Relaxed crystal structures

BaAl2S4 (I-4), relaxed in PBE:
{"group": "I-4", "cell": {"a": 6.71, "c": 8.368}, "sites": [["Ba", "2a", 0, 0, 0], ["Al", "2b", 0, 0, 0.5], ["Al", "2c", 0, 0.5, 0.25], ["S", "8g", 0.2295, 0.1639, 0.6503]]}
